Relaxed structures from a DFT study of these cases:
- an O vacancy with 2 N in place of 2 O beside it near the interface of amorphous SiO2 on amorphous InGaZnO4 (model 2)
- an O vacancy near the interface of amorphous SiO2 on amorphous InGaZnO4 (model 2)

They can include metastable forms and reference structures, such as a clean host or a free molecule. Learned potentials proposed many of the starting structures, and made any amorphous part.

A periodic cell (Ga20In20N2O147Si35Zn20, charge +4), relaxed in r2SCAN:
244
Lattice="11 0 0 0 11 0 0 0 26.7144" pbc="T T T"
Zn 8.836 1.364 0.125
O 4.624 3.14 0.055
O 1.165 6.925 0.051
O 3.663 8.948 0.092
In 10.724 9.126 0.185
O 6.833 1.415 0.317
Zn 10.867 3.408 0.595
O 7.152 3.913 0.582
O 6.696 6.863 0.63
O 6.632 9.505 0.632
Ga 2.643 10.322 0.792
O 9.495 10.703 0.882
Zn 2.683 7.572 1.114
Zn 5.725 0.148 1.213
Zn 0.144 5.994 1.513
O 3.857 0.333 1.649
Zn 2.935 2.084 1.609
O 3.848 6.222 1.603
O 9.511 2.499 1.734
O 1.442 9.177 1.681
O 9.196 5.538 1.776
O 9.71 8.202 1.881
O 1.054 4.27 1.97
In 8.13 9.706 2.178
Zn 10.326 0.771 2.341
In 5.667 6.705 2.406
O 1.217 1.241 2.555
In 8.16 3.741 2.716
Ga 8.749 6.946 2.905
O 3.542 3.189 2.984
In 2.941 5.153 3.104
O 1.199 6.798 3.211
O 7.21 8.025 3.178
O 6.281 10.715 3.176
O 6.91 5.319 3.391
Ga 1.499 8.626 3.462
O 8.973 0.035 3.595
O 6.798 2.429 3.616
In 0.742 2.995 3.698
O 3.354 8.832 3.702
Ga 4.639 10.236 3.878
Zn 4.928 2.55 4.154
Zn 1.967 0.542 4.275
O 10.021 4.002 4.306
O 4.534 6.383 4.263
Ga 7.44 0.938 4.483
O 3.853 0.741 4.607
O 9.44 6.894 4.598
O 0.869 9.838 4.72
O 1.944 4.459 4.911
In 0.233 5.765 4.861
Zn 6.954 8.669 5.027
Ga 6.039 5.316 5.062
O 0.731 1.616 5.323
Ga 3.979 7.818 5.371
O 5.144 9.295 5.448
Zn 9.923 10.884 5.427
O 4.817 4.004 5.591
O 8.829 1.486 5.722
O 8.245 9.728 5.929
O 7.677 4.547 6
O 6.737 6.891 5.962
N 1.654 7.26 5.954
O 6.322 0.976 6.079
Ga 8.509 6.292 6.125
In 9.485 3.34 6.334
Ga 3.125 4.086 6.408
Ga 1.27 9.755 6.582
In 4.472 0.461 6.721
O 10.209 5.475 6.688
N 1.029 7.857 6.848
O 2.932 2.283 6.893
O 4.24 6.937 6.988
Ga 1.099 1.661 7.232
O 2.933 10.1 7.159
O 0.06 10.93 7.253
Zn 7.81 0.91 7.365
Zn 6.676 3.829 7.503
O 8.94 7.549 7.575
Ga 8.007 9.154 7.654
O 10.991 3.027 7.753
O 2.312 5.061 7.867
Zn 6.035 6.83 7.924
Ga 10.622 6.898 7.858
O 8.159 2.705 8.118
O 5.072 3.62 8.399
Ga 3.251 6.556 8.466
O 6.523 8.563 8.593
O 8.477 10.604 8.647
Zn 3.575 2.373 8.827
O 4.565 0.582 8.882
Zn 0.661 4.452 8.867
O 7.094 5.41 8.87
O 1.782 1.374 9.069
In 2.911 10.189 9.319
Zn 10.294 10.537 9.29
O 10.482 5.999 9.398
O 2.934 8 9.584
O 4.495 6.062 9.761
Ga 8.61 2.603 9.868
Ga 8.639 5.674 9.873
Ga 5.41 4.48 9.991
O 0.917 9.918 10.059
O 9.882 1.318 10.284
Ga 0.668 1.86 10.458
In 7.007 8.636 10.593
O 4.019 3.032 10.663
O 1.054 3.716 10.7
O 9.139 4.122 10.719
In 5.165 1.131 11.021
O 7.258 1.94 10.974
O 8.1 6.862 11.175
Ga 3.755 7.194 11.175
O 9.005 9.391 11.18
O 3.602 10.704 11.335
O 6.346 10.385 11.533
Ga 2.715 3.941 11.589
O 6.117 4.545 11.655
In 8.322 0.253 11.753
O 5.476 7.753 11.879
Zn 10.59 4.531 12.02
In 1.617 10.163 12.028
O 0.918 1.155 12.087
O 3.019 5.717 12.116
O 10.987 6.349 12.395
O 2.881 8.374 12.448
In 9.652 7.873 12.453
Zn 6.952 3.083 12.686
In 6.762 6.08 12.822
In 4.676 9.53 12.875
O 5.511 1.859 13.071
Zn 1.52 7.119 13.181
O 2.517 3.426 13.31
O 0.295 9.003 13.4
O 10.427 3.423 13.625
O 8.607 0.556 13.706
O 7.956 4.338 13.743
O 8.227 7.13 13.865
In 1.038 1.972 13.965
O 2.009 10.822 14.065
In 3.33 5.041 14.267
O 5.162 6.138 14.315
O 5.354 10.585 14.417
Si 5.288 1.179 14.557
Si 9.252 3.904 14.668
Si 0.842 9.916 14.7
O 2.047 6.522 15.044
O 8.924 9.193 14.974
Si 9.098 10.797 15.025
O 3.85 1.665 15.128
O 10.723 0.009 15.152
Si 8.075 7.876 15.314
O 6.49 8.114 15.512
O 3.923 8.204 15.494
O 6.362 1.817 15.599
O 8.843 2.671 15.614
Si 5.189 7.194 15.594
O 9.787 5.053 15.699
O 1.489 2.722 15.766
O 1.324 8.925 15.863
Si 2.437 7.771 16.051
Si 3.008 2.527 16.178
O 3.78 4.056 16.172
O 8.351 0.262 16.363
Si 7.765 1.763 16.4
O 8.604 7.115 16.609
O 5.063 6.255 16.896
Si 9.324 5.743 17.103
Si 4.599 4.8 17.425
O 2.576 7.485 17.615
O 3.075 1.939 17.654
O 5.857 3.937 17.832
O 7.704 2.216 17.94
O 8.294 4.811 17.917
O 10.487 6.169 18.137
O 0.673 0.768 18.42
Si 7.309 3.675 18.494
O 3.582 4.876 18.646
Si 1.948 1.755 18.793
O 1.343 3.18 19.241
Si 2.556 7.894 19.191
O 9.83 9.747 19.28
O 2.943 9.44 19.437
Si 10.809 0.026 19.59
Si 10.814 6.524 19.695
O 1.098 7.494 19.734
O 2.842 1.071 19.959
O 3.619 7.04 20.048
O 7.252 3.671 20.1
Si 3.748 5.443 20.164
O 9.864 1.097 20.388
O 9.662 7.393 20.45
O 0.068 5.126 20.498
Si 2.525 10.588 20.509
Si 1.209 3.98 20.637
Si 9.263 8.951 20.617
O 5.197 5.156 20.744
O 0.928 10.499 20.654
O 2.596 4.726 21.034
O 7.674 8.998 21.004
Si 6.461 4.373 21.323
Si 9.36 0.544 21.831
O 0.95 2.833 21.762
O 9.794 9.93 21.872
O 7.744 0.48 22.005
O 7.418 5.459 22.024
O 3.196 10.467 21.952
Si 7.235 9.939 22.271
O 5.911 3.257 22.36
O 5.647 9.806 22.401
O 10.021 1.475 22.979
Si 4.381 10.578 23.005
Si 0.452 2.215 23.144
Si 8.248 5.801 23.347
O 4.845 1.064 23.426
O 9.551 4.814 23.384
O 8.933 7.284 23.356
Si 5.291 2.589 23.661
O 7.853 9.588 23.757
O 1.36 1.152 24.016
O 3.916 3.317 24.221
O 0.52 3.429 24.222
O 0.804 5.993 24.322
Si 8.927 8.544 24.362
O 3.829 9.837 24.35
Si 10.718 4.79 24.461
O 7.375 5.572 24.669
O 6.374 2.749 24.878
O 3.056 7.288 24.911
O 10.349 9.053 24.911
O 5.582 8.116 25.27
Si 4.028 8.54 25.253
Si 1.925 6.262 25.433
Si 1.121 1.238 25.615
Si 3.378 3.452 25.72
O 8.23 8.029 25.802
O 2.622 4.862 25.933
O 10.172 4.798 26.025
O 10.708 1.81 26.158
O 2.328 2.254 26.278
O 1.371 10.785 26.31
Si 6.724 8.194 26.397
Si 6.242 2.846 26.487
In 8.193 5.542 26.504

A periodic cell (Ga20In20N2O147Si35Zn20, charge +2), relaxed in r2SCAN:
244
Lattice="11 0 0 0 11 0 0 0 26.7144" pbc="T T T"
O 4.603 3.126 0.039
O 1.162 6.923 0.094
Zn 8.792 1.316 0.165
O 3.544 8.935 0.151
O 6.778 1.361 0.311
In 10.697 9.065 0.262
Zn 10.843 3.341 0.586
O 7.142 3.854 0.583
O 6.69 6.82 0.651
O 6.577 9.462 0.683
O 9.45 10.661 0.901
Ga 2.528 10.271 0.969
Zn 5.667 0.108 1.248
Zn 2.618 7.597 1.339
Zn 0.14 5.914 1.507
O 3.863 6.191 1.544
O 3.81 0.353 1.618
Zn 2.88 2.07 1.616
O 9.496 2.439 1.732
O 9.204 5.466 1.776
O 9.552 8.122 1.833
O 1.253 9.197 1.815
O 1.075 4.161 1.911
In 8.086 9.66 2.224
Zn 10.328 0.705 2.351
In 5.631 6.71 2.424
O 1.2 1.219 2.588
In 8.217 3.698 2.79
O 3.606 3.16 2.945
Ga 8.677 6.862 2.921
In 2.959 5.097 3.03
O 1.265 6.716 3.022
O 7.158 7.992 3.224
O 6.238 10.677 3.222
O 3.353 8.834 3.299
O 6.973 5.327 3.39
O 8.96 0.003 3.603
O 6.83 2.393 3.659
In 0.729 2.992 3.703
Ga 1.52 8.521 3.707
Ga 4.563 10.142 3.857
Zn 4.948 2.514 4.138
O 4.543 6.292 4.244
Zn 1.936 0.522 4.33
O 10.014 3.996 4.277
Ga 7.432 0.866 4.514
O 3.841 0.7 4.588
O 9.493 6.869 4.559
O 0.819 9.899 4.792
O 1.973 4.425 4.866
In 0.38 5.881 4.854
Ga 6.086 5.294 5.066
Zn 6.809 8.631 5.076
O 0.717 1.653 5.358
Ga 3.824 7.588 5.424
O 4.937 9.121 5.398
Zn 9.949 10.839 5.42
O 4.869 3.966 5.604
N 1.844 7.393 5.579
O 8.836 1.434 5.747
O 8.18 9.701 5.881
O 7.754 4.532 6.008
O 6.802 6.847 5.978
O 6.317 0.894 6.105
Ga 8.599 6.284 6.107
In 9.55 3.302 6.296
Ga 3.15 4.12 6.387
O 10.324 5.462 6.638
Ga 1.249 9.587 6.65
In 4.425 0.55 6.708
O 2.945 2.314 6.899
O 4.316 6.79 7.018
N 1.435 7.746 7.042
Ga 1.118 1.6 7.241
O 2.821 10.34 7.184
O 0.063 10.869 7.285
Zn 7.807 0.893 7.387
Zn 6.727 3.867 7.51
O 9.101 7.564 7.511
Ga 8.079 9.113 7.606
Ga 10.833 6.927 7.74
O 10.979 2.957 7.791
O 2.314 5.045 7.836
Zn 6.011 6.806 7.936
O 8.171 2.693 8.112
Ga 3.026 6.771 8.307
O 5.158 3.589 8.44
O 6.604 8.522 8.559
O 8.48 10.562 8.652
Zn 3.576 2.451 8.817
Zn 0.675 4.452 8.794
O 4.585 0.653 8.898
O 7.114 5.447 8.894
O 1.798 1.407 9.101
Zn 10.322 10.571 9.238
O 10.546 6.045 9.313
In 2.9 10.297 9.318
O 3.055 8.164 9.578
O 4.315 6.056 9.705
Ga 8.717 5.757 9.798
Ga 8.62 2.666 9.853
Ga 5.362 4.572 9.968
O 0.912 9.966 10.096
O 9.867 1.353 10.291
Ga 0.656 1.899 10.456
In 7.069 8.705 10.539
O 3.996 3.091 10.665
O 1.04 3.758 10.697
O 9.148 4.193 10.689
In 5.181 1.206 10.97
O 7.277 2.012 10.989
O 8.156 6.908 11.146
Ga 3.779 7.241 11.098
O 9.019 9.44 11.222
O 3.606 10.807 11.358
O 6.37 10.447 11.483
Ga 2.701 4.018 11.565
In 8.352 0.319 11.738
O 6.051 4.623 11.659
O 5.515 7.796 11.815
Zn 10.592 4.573 11.986
In 1.639 10.209 12.035
O 0.886 1.191 12.094
O 3.013 5.789 12.129
O 0 6.378 12.421
In 9.677 7.908 12.445
O 2.919 8.425 12.43
Zn 6.927 3.163 12.65
In 6.776 6.159 12.762
In 4.72 9.59 12.783
O 5.52 1.904 13.062
Zn 1.569 7.154 13.133
O 2.519 3.486 13.298
O 0.314 9.037 13.414
O 10.415 3.456 13.608
O 8.595 0.51 13.718
O 7.948 4.389 13.733
In 1.053 2.028 13.945
O 8.223 7.184 13.861
O 2.004 10.88 14.079
In 3.363 5.095 14.233
O 5.184 6.203 14.31
O 5.339 10.611 14.382
Si 5.284 1.204 14.528
Si 9.239 3.929 14.646
Si 0.851 9.954 14.707
O 2.069 6.561 15.034
Si 9.109 10.793 15.045
O 3.848 1.697 15.11
O 8.973 9.186 15.067
O 10.726 0.032 15.181
Si 8.08 7.886 15.329
O 3.936 8.246 15.54
O 6.503 8.158 15.546
O 6.343 1.82 15.604
O 8.816 2.694 15.589
Si 5.2 7.237 15.6
O 9.79 5.049 15.708
O 1.488 2.749 15.765
O 1.344 8.967 15.876
Si 2.443 7.799 16.05
Si 3.01 2.556 16.162
O 3.788 4.083 16.16
O 8.351 0.283 16.372
Si 7.754 1.777 16.384
O 8.572 7.083 16.619
O 5.072 6.278 16.894
Si 9.326 5.733 17.11
Si 4.607 4.821 17.412
O 3.078 1.954 17.638
O 2.553 7.479 17.616
O 5.871 3.965 17.822
O 7.694 2.222 17.93
O 8.323 4.799 17.956
O 10.491 6.176 18.139
O 0.688 0.755 18.42
Si 7.308 3.675 18.502
O 3.594 4.875 18.641
Si 1.965 1.743 18.785
O 1.353 3.162 19.25
Si 2.552 7.883 19.19
O 9.847 9.731 19.285
O 2.941 9.428 19.437
Si 10.819 0.018 19.592
Si 10.816 6.512 19.703
O 1.102 7.48 19.753
O 2.868 1.051 19.941
O 3.623 7.032 20.041
O 7.232 3.654 20.107
Si 3.753 5.435 20.161
O 9.866 1.089 20.377
O 0.071 5.106 20.491
O 9.666 7.384 20.457
Si 2.54 10.578 20.515
Si 1.214 3.959 20.648
Si 9.27 8.945 20.628
O 5.2 5.156 20.748
O 0.941 10.506 20.659
O 2.6 4.717 21.027
O 7.681 8.994 21.011
Si 6.452 4.357 21.342
Si 9.36 0.542 21.825
O 0.964 2.809 21.768
O 9.807 9.933 21.866
O 7.743 0.473 21.985
O 7.417 5.432 22.043
O 3.21 10.44 21.953
Si 7.237 9.935 22.284
O 5.881 3.243 22.364
O 5.651 9.789 22.422
O 10.015 1.482 22.963
Si 4.376 10.549 23.037
Si 0.455 2.202 23.163
O 4.834 1.047 23.412
O 9.569 4.829 23.375
Si 8.248 5.789 23.37
O 8.891 7.29 23.362
Si 5.266 2.572 23.674
O 7.874 9.61 23.758
O 1.341 1.123 24.028
O 3.887 3.293 24.218
O 0.526 3.431 24.21
O 0.792 5.997 24.363
Si 8.901 8.533 24.401
O 3.815 9.83 24.38
Si 10.719 4.786 24.478
O 7.387 5.534 24.689
O 6.354 2.72 24.878
O 3.017 7.3 24.907
O 10.322 9.008 24.968
O 5.509 8.108 25.34
Si 3.954 8.549 25.334
Si 1.913 6.276 25.483
Si 1.103 1.19 25.64
Si 3.348 3.44 25.724
O 8.158 8.021 25.794
O 2.614 4.858 25.928
O 10.152 4.758 26.024
O 10.671 1.769 26.124
O 2.29 2.251 26.269
Si 6.677 8.163 26.439
O 1.362 10.764 26.358
Si 6.216 2.806 26.496
In 8.174 5.494 26.548

A periodic cell (Ga20In20N2O147Si35Zn20, charge +1, net moment 1 μB), relaxed in r2SCAN:
244
Lattice="11 0 0 0 11 0 0 0 26.7144" pbc="T T T"
O 4.597 3.131 0.021
O 1.162 6.926 0.093
O 3.527 8.942 0.141
Zn 8.779 1.318 0.17
O 6.763 1.355 0.295
In 10.688 9.064 0.259
Zn 10.837 3.338 0.585
O 7.137 3.849 0.568
O 6.684 6.817 0.639
O 6.567 9.462 0.676
O 9.442 10.661 0.893
Ga 2.511 10.278 0.975
Zn 5.659 0.11 1.255
Zn 2.618 7.609 1.356
Zn 0.145 5.914 1.515
O 3.862 6.196 1.532
O 3.8 0.369 1.583
Zn 2.865 2.074 1.626
O 9.487 2.436 1.72
O 9.206 5.46 1.772
O 9.534 8.114 1.816
O 1.231 9.204 1.808
O 1.075 4.155 1.901
In 8.078 9.659 2.223
Zn 10.322 0.704 2.353
In 5.627 6.712 2.423
O 1.198 1.215 2.584
In 8.232 3.694 2.815
O 3.631 3.17 2.926
Ga 8.672 6.856 2.921
In 2.963 5.096 3.026
O 1.268 6.721 3.019
O 7.154 7.989 3.22
O 6.23 10.673 3.213
O 3.34 8.849 3.257
O 6.975 5.327 3.384
O 8.956 0.001 3.599
O 6.833 2.386 3.657
In 0.729 2.991 3.708
Ga 1.518 8.524 3.715
Ga 4.557 10.134 3.856
Zn 4.949 2.507 4.136
O 4.537 6.285 4.241
Zn 1.93 0.519 4.336
O 10.004 3.985 4.275
Ga 7.433 0.862 4.517
O 3.839 0.697 4.58
O 9.493 6.863 4.557
O 0.811 9.898 4.798
O 1.977 4.421 4.863
In 0.384 5.878 4.856
Ga 6.087 5.285 5.062
Zn 6.805 8.622 5.076
O 0.713 1.653 5.365
Ga 3.823 7.568 5.438
O 4.928 9.1 5.382
Zn 9.945 10.826 5.424
O 4.875 3.955 5.604
N 1.846 7.391 5.577
O 8.836 1.423 5.754
O 8.189 9.684 5.872
O 7.756 4.524 6.006
O 6.8 6.838 5.976
O 6.319 0.874 6.102
Ga 8.6 6.276 6.107
In 9.552 3.291 6.303
Ga 3.154 4.118 6.39
O 10.326 5.456 6.64
In 4.419 0.563 6.708
Ga 1.247 9.589 6.66
O 2.943 2.312 6.903
O 4.314 6.773 7.027
N 1.438 7.744 7.039
Ga 1.116 1.596 7.25
O 2.825 10.334 7.186
O 0.062 10.869 7.3
Zn 7.799 0.888 7.395
Zn 6.724 3.861 7.507
O 9.092 7.549 7.521
Ga 8.079 9.107 7.599
Ga 10.834 6.925 7.74
O 10.974 2.95 7.809
O 2.313 5.039 7.842
Zn 6.013 6.799 7.936
O 8.165 2.688 8.118
Ga 3.023 6.764 8.316
O 5.155 3.592 8.442
O 6.594 8.523 8.547
O 8.472 10.551 8.656
Zn 3.578 2.453 8.823
Zn 0.677 4.451 8.798
O 4.592 0.656 8.902
O 7.108 5.44 8.906
O 1.807 1.409 9.11
O 10.552 6.049 9.32
In 2.904 10.298 9.32
Zn 10.314 10.557 9.251
O 3.051 8.163 9.583
O 4.316 6.055 9.712
Ga 8.72 5.761 9.794
Ga 8.624 2.669 9.857
Ga 5.372 4.577 9.971
O 0.916 9.969 10.106
O 9.867 1.353 10.299
Ga 0.657 1.895 10.459
In 7.08 8.723 10.521
O 4.004 3.097 10.673
O 1.038 3.757 10.71
O 9.143 4.199 10.698
In 5.193 1.213 10.965
O 7.288 2.022 11.009
O 8.161 6.917 11.144
Ga 3.784 7.248 11.098
O 9.037 9.45 11.211
O 3.613 10.815 11.368
O 6.382 10.455 11.489
Ga 2.704 4.023 11.564
O 6.042 4.636 11.675
In 8.366 0.325 11.755
O 5.522 7.804 11.809
Zn 10.593 4.569 11.985
In 1.647 10.213 12.041
O 0.882 1.191 12.102
O 3.014 5.796 12.133
In 9.689 7.912 12.426
O 2.924 8.429 12.441
O 10.998 6.37 12.451
Zn 6.929 3.181 12.649
In 6.785 6.183 12.753
In 4.737 9.598 12.772
O 5.535 1.908 13.076
Zn 1.574 7.158 13.129
O 2.526 3.495 13.303
O 0.314 9.045 13.429
O 10.411 3.441 13.613
O 8.57 0.423 13.751
O 7.952 4.4 13.752
In 1.068 2.035 13.946
O 8.226 7.217 13.863
O 2.001 10.894 14.093
In 3.382 5.11 14.22
O 5.197 6.224 14.319
O 5.325 10.61 14.394
Si 5.286 1.201 14.533
Si 9.24 3.918 14.652
Si 0.853 9.961 14.717
O 2.081 6.565 15.04
O 3.85 1.706 15.11
Si 9.117 10.758 15.088
O 10.729 0.033 15.207
O 9.023 9.15 15.184
Si 8.085 7.87 15.351
O 6.336 1.803 15.627
O 8.804 2.684 15.595
Si 5.208 7.256 15.607
O 6.512 8.177 15.564
O 3.941 8.261 15.56
O 9.811 5.022 15.723
O 1.495 2.763 15.772
O 1.352 8.975 15.887
Si 2.448 7.804 16.051
Si 3.019 2.571 16.159
O 3.807 4.092 16.16
O 8.355 0.274 16.403
Si 7.75 1.763 16.394
O 8.521 7.015 16.629
O 5.079 6.296 16.904
Si 9.337 5.705 17.119
Si 4.625 4.832 17.407
O 3.089 1.965 17.637
O 2.549 7.475 17.619
O 5.902 3.993 17.816
O 7.684 2.204 17.943
O 8.381 4.755 18
O 10.503 6.195 18.131
O 0.692 0.762 18.408
Si 7.321 3.661 18.514
O 3.612 4.872 18.639
Si 1.969 1.752 18.773
O 1.354 3.169 19.239
Si 2.554 7.886 19.186
O 9.85 9.736 19.271
O 2.943 9.433 19.428
Si 10.821 0.024 19.577
Si 10.82 6.52 19.696
O 1.106 7.489 19.76
O 2.867 1.057 19.934
O 3.625 7.036 20.038
O 7.221 3.637 20.117
Si 3.758 5.438 20.157
O 9.865 1.095 20.358
O 9.667 7.391 20.448
O 0.073 5.112 20.482
Si 2.539 10.583 20.505
Si 1.214 3.963 20.64
Si 9.27 8.952 20.615
O 0.941 10.51 20.645
O 5.203 5.165 20.75
O 2.601 4.721 21.018
O 7.681 9.002 20.995
Si 6.447 4.355 21.346
Si 9.357 0.552 21.808
O 0.963 2.809 21.753
O 9.806 9.944 21.849
O 3.208 10.439 21.941
O 7.74 0.479 21.962
O 7.415 5.428 22.041
Si 7.235 9.942 22.27
O 5.865 3.243 22.36
O 5.648 9.793 22.403
O 10.008 1.495 22.942
Si 4.373 10.546 23.029
Si 0.452 2.208 23.153
O 8.875 7.301 23.347
O 4.827 1.045 23.4
O 9.575 4.843 23.36
Si 8.248 5.794 23.368
Si 5.253 2.571 23.672
O 7.875 9.622 23.74
O 1.331 1.125 24.014
O 3.874 3.29 24.207
O 0.527 3.442 24.19
O 0.789 6.004 24.36
Si 8.892 8.539 24.394
O 3.81 9.824 24.364
Si 10.718 4.793 24.473
O 7.394 5.533 24.688
O 6.347 2.718 24.866
O 3.011 7.301 24.896
O 10.314 9.008 24.957
O 5.499 8.11 25.333
Si 3.944 8.551 25.333
Si 1.909 6.282 25.485
Si 1.095 1.191 25.631
Si 3.338 3.44 25.718
O 8.143 8.031 25.778
O 2.61 4.86 25.915
O 10.145 4.753 26.011
O 10.663 1.775 26.104
O 2.28 2.254 26.251
O 1.357 10.766 26.342
Si 6.667 8.164 26.436
Si 6.209 2.804 26.488
In 8.172 5.49 26.556

A periodic cell (Ga20In20N2O147Si35Zn20, charge +4, net moment 2 μB), relaxed in r2SCAN:
244
Lattice="11 0 0 0 11 0 0 0 26.7144" pbc="T T T"
O 4.654 3.098 0.078
O 1.166 6.883 0.118
O 3.676 8.935 0.12
Zn 8.864 1.301 0.179
O 6.86 1.362 0.317
In 10.753 9.038 0.264
Zn 10.868 3.383 0.633
O 7.185 3.858 0.604
O 6.653 6.805 0.644
O 6.633 9.45 0.668
Ga 2.656 10.299 0.846
O 9.521 10.625 0.937
Zn 2.712 7.545 1.131
Zn 5.744 0.12 1.24
O 3.87 0.303 1.708
Zn 2.927 2.061 1.681
Zn 0.137 6 1.651
O 3.844 6.208 1.692
O 9.541 2.435 1.795
O 9.198 5.508 1.842
O 1.498 9.12 1.761
O 1.056 4.25 1.995
O 9.762 8.11 2.005
In 8.143 9.605 2.201
Zn 10.332 0.699 2.41
In 5.701 6.625 2.449
O 1.211 1.227 2.599
In 8.221 3.709 2.781
O 3.536 3.191 3.043
Ga 8.765 6.848 3.081
In 2.892 5.152 3.173
O 7.232 7.971 3.239
O 6.283 10.683 3.175
O 6.98 5.296 3.442
O 1.179 6.732 3.366
Ga 1.495 8.55 3.54
O 6.803 2.405 3.608
O 8.952 10.932 3.639
In 0.684 3.013 3.72
O 3.34 8.768 3.912
Ga 4.663 10.204 3.917
Zn 4.945 2.535 4.168
Zn 1.947 0.534 4.313
O 9.976 3.995 4.348
O 4.61 6.317 4.32
Ga 7.435 0.911 4.461
O 3.843 0.693 4.634
O 0.842 9.804 4.741
O 9.39 6.84 4.809
O 1.912 4.474 4.981
Ga 6.121 5.275 5.127
Zn 7.093 8.595 5.106
In 0.193 5.787 5.153
O 0.768 1.666 5.347
Ga 4.198 7.787 5.403
O 5.274 9.299 5.472
Zn 9.847 10.744 5.483
O 8.819 1.395 5.728
O 4.849 3.94 5.658
O 6.314 0.925 6.048
O 7.628 4.496 6.068
O 6.771 6.859 6.052
O 8.386 9.515 6.12
In 9.435 3.253 6.38
Ga 3.116 3.981 6.387
Ga 8.558 6.225 6.444
N 1.338 7.192 6.462
Ga 1.2 9.691 6.58
In 4.475 0.39 6.719
O 10.124 5.231 6.912
O 2.931 2.2 6.965
O 4.234 6.988 7.035
Ga 1.081 1.649 7.246
O 2.886 10.04 7.175
O 0.049 10.955 7.238
N 0.742 7.988 7.268
Zn 7.753 0.803 7.37
Zn 6.549 3.712 7.467
O 10.939 2.912 7.891
O 2.324 4.866 7.868
Ga 8.031 9 7.85
Zn 6.018 6.9 7.967
O 8.754 7.296 8.033
O 8.047 2.615 8.083
Ga 3.212 6.371 8.388
O 5.024 3.684 8.527
Zn 0.357 4.716 8.546
O 6.388 8.649 8.673
O 8.41 10.574 8.703
O 4.578 0.601 8.846
Zn 3.581 2.407 8.848
O 7.033 5.425 8.878
O 1.684 1.167 9.133
Zn 10.259 10.745 9.123
Ga 0.676 7.816 9.273
In 2.908 10.337 9.265
O 2.523 7.673 9.546
Ga 8.728 6.072 9.586
O 10.738 6.321 9.595
O 4.502 6.188 9.738
Ga 8.583 2.747 9.806
Ga 5.616 4.696 9.932
O 0.702 9.59 9.909
O 9.843 1.399 10.252
O 9.221 4.371 10.309
Ga 0.624 1.953 10.445
O 3.821 2.759 10.729
O 1.02 3.739 10.703
In 6.861 8.744 10.685
O 7.288 2.123 11.002
In 5.094 1.125 11.105
O 8.001 6.929 11.12
Ga 3.697 7.097 11.203
O 8.921 9.443 11.236
O 3.489 10.561 11.271
O 6.352 10.55 11.501
Ga 2.671 3.853 11.596
In 8.31 0.364 11.698
O 5.881 4.608 11.711
Zn 10.517 4.656 11.768
In 1.475 10.098 11.916
O 5.319 7.842 11.967
O 0.844 1.089 12.068
O 2.987 5.626 12.131
O 2.67 8.241 12.322
O 10.822 6.376 12.481
In 9.522 7.927 12.48
Zn 6.87 3.167 12.666
In 6.704 6.159 12.771
O 5.5 1.901 13.13
Zn 1.412 6.998 13.205
In 4.237 9.458 13.153
O 2.474 3.373 13.342
O 0.237 9.002 13.345
O 10.341 3.575 13.49
O 8.776 0.649 13.642
O 7.89 4.47 13.653
In 0.824 2.108 13.88
O 8.105 7.231 13.886
O 2.261 10.462 13.933
In 3.369 4.984 14.237
O 5.166 6.132 14.326
O 5.398 10.55 14.337
Si 5.313 1.134 14.573
Si 9.189 4.049 14.569
Si 0.94 9.832 14.611
O 10.901 0.031 14.998
O 2.05 6.448 15.033
O 8.898 9.286 14.953
Si 9.238 10.867 14.952
O 3.862 1.558 15.165
Si 8.038 7.978 15.339
O 3.888 8.18 15.426
O 8.779 2.805 15.494
O 6.405 1.697 15.632
O 9.736 5.155 15.642
Si 5.174 7.168 15.61
O 6.452 8.123 15.64
O 1.428 2.567 15.725
O 1.275 8.841 15.825
Si 2.409 7.708 16.03
Si 2.953 2.434 16.14
O 3.711 3.985 16.151
O 8.609 0.396 16.327
Si 7.845 1.814 16.355
O 8.666 7.241 16.607
O 4.959 6.208 16.882
Si 9.288 5.813 17.073
Si 4.537 4.73 17.405
O 3.01 1.906 17.64
O 2.574 7.464 17.592
O 5.821 3.887 17.781
O 8.187 4.917 17.839
O 7.787 2.292 17.889
O 10.454 6.129 18.144
O 0.643 0.719 18.444
Si 7.289 3.719 18.447
O 3.558 4.802 18.655
Si 1.917 1.71 18.803
Si 2.546 7.852 19.179
O 1.313 3.129 19.272
O 9.813 9.704 19.324
O 2.936 9.396 19.431
Si 10.798 10.979 19.627
Si 10.799 6.479 19.701
O 1.089 7.445 19.711
O 2.836 1.025 19.95
O 3.611 6.989 20.019
O 7.237 3.705 20.056
Si 3.734 5.393 20.165
O 9.868 1.051 20.439
O 0.055 5.083 20.505
O 9.664 7.348 20.479
Si 2.53 10.543 20.51
Si 1.194 3.936 20.664
Si 9.265 8.904 20.666
O 0.935 10.448 20.672
O 5.178 5.126 20.765
O 2.581 4.691 21.044
O 7.682 8.946 21.071
Si 6.456 4.346 21.325
O 0.948 2.8 21.804
Si 9.373 0.494 21.884
O 9.811 9.881 21.916
O 3.227 10.422 21.94
O 7.759 0.429 22.064
O 7.416 5.411 22.055
Si 7.251 9.891 22.34
O 5.914 3.213 22.354
O 5.664 9.758 22.472
O 10.038 1.425 23.028
Si 4.383 10.542 23.026
Si 0.464 2.176 23.191
O 4.837 1.034 23.434
O 9.558 4.771 23.411
Si 8.247 5.75 23.384
O 8.931 7.236 23.4
Si 5.298 2.557 23.672
O 7.881 9.545 23.822
O 1.375 1.116 24.066
O 3.929 3.285 24.251
O 0.525 3.392 24.266
O 0.8 5.953 24.382
Si 8.939 8.482 24.425
O 3.803 9.803 24.362
Si 10.713 4.748 24.504
O 7.382 5.52 24.709
O 6.387 2.707 24.884
O 3.045 7.257 24.968
O 10.363 8.967 24.989
O 5.576 8.096 25.285
Si 4.019 8.517 25.278
Si 1.922 6.219 25.493
Si 1.135 1.198 25.668
Si 3.398 3.413 25.757
O 8.223 7.964 25.855
O 2.64 4.823 25.977
O 10.158 4.75 26.061
O 10.721 1.771 26.206
O 2.348 2.214 26.323
Si 6.706 8.144 26.426
O 1.376 10.744 26.369
Si 6.272 2.802 26.498
In 8.197 5.511 26.556
